Relaxed structures: Pm-3m BaNbO3(100) on Fm-3m PbS(100)

1 cell of BaNbO3(100) on 1 of PbS(100), with [001] along [011]; the film is strained by +2.8% and +2.8% in the plane and −1.3% along its normal. The learned potential PET-MAD placed the film on the substrate, for up to three pairs of terminations. DFT then relaxed up to 6 Å on each side of the interface, with the rest of the substrate held and the rest of the film rigid, and the same atoms of each slab alone.

The strained slab of Pm-3m BaNbO3(100) alone (3 Ba, 3 Nb and 9 O atoms), relaxed in r2SCAN+rVV10:
15
Lattice="4.2033 0 0 0 4.2033 0 0 0 23.04" pbc="T T F"
O 0.009 2.058 6.524
O 2.08 4.13 6.526
Nb 2.037 2.102 6.581
Ba 4.166 4.177 8.433
O 2.087 2.052 8.486
Nb 2.077 2.063 10.499
O 4.18 2.063 10.511
O 2.077 4.163 10.51
O 2.079 2.062 12.532
Ba 4.18 4.162 12.48
O 4.183 2.063 14.549
Nb 2.082 2.063 14.562
O 2.083 4.164 14.55
Ba 4.19 4.166 16.368
O 2.074 2.058 16.522

The interface (3 Ba, 3 Nb, 9 O, 8 Pb and 8 S atoms), relaxed in r2SCAN+rVV10:
31
Lattice="4.2033 0 0 0 4.2033 0 0 0 48" pbc="T T F"
Pb 2.106 2.104 7.121
S 0.006 0.008 7.167
S 2.107 2.099 9.898
Pb 0.003 4.201 9.942
S 0 0 13.051
Pb 2.102 2.102 13.051
Pb 0 0 16.023
S 2.102 2.102 16.023
S 0 0 18.995
Pb 2.102 2.102 18.995
Pb 0 0 21.967
S 2.102 2.102 21.967
Pb 2.092 2.088 24.933
S 4.195 4.185 25.072
S 2.102 2.079 27.866
Pb 4.178 4.179 27.876
O 4.142 4.165 30.918
Ba 2.044 2.063 30.994
O 4.143 2.063 32.878
O 2.041 4.164 32.878
Nb 4.143 4.164 32.855
Ba 2.041 2.062 34.938
O 4.142 4.164 34.86
O 4.143 2.063 36.904
O 2.039 4.164 36.903
Nb 4.142 4.163 36.904
O 4.143 4.162 38.93
Ba 2.034 2.063 39.012
Nb 4.132 4.172 40.836
O 4.138 2.058 40.89
O 2.044 4.165 40.889

The strained slab of Pm-3m BaNbO3(100) alone (3 Ba, 3 Nb and 9 O atoms), relaxed in r2SCAN+rVV10:
15
Lattice="4.2033 0 0 0 4.2033 0 0 0 23.04" pbc="T T F"
O 4.136 4.16 6.534
Ba 2.038 2.059 6.665
O 4.138 2.058 8.485
O 2.036 4.16 8.485
Nb 4.139 4.16 8.484
O 4.138 4.16 10.483
Ba 2.037 2.058 10.609
O 4.14 2.059 12.532
O 2.036 4.16 12.532
Nb 4.139 4.16 12.533
Ba 2.03 2.06 14.64
O 4.139 4.159 14.559
O 4.135 2.054 16.519
O 2.041 4.162 16.517
Nb 4.129 4.168 16.465
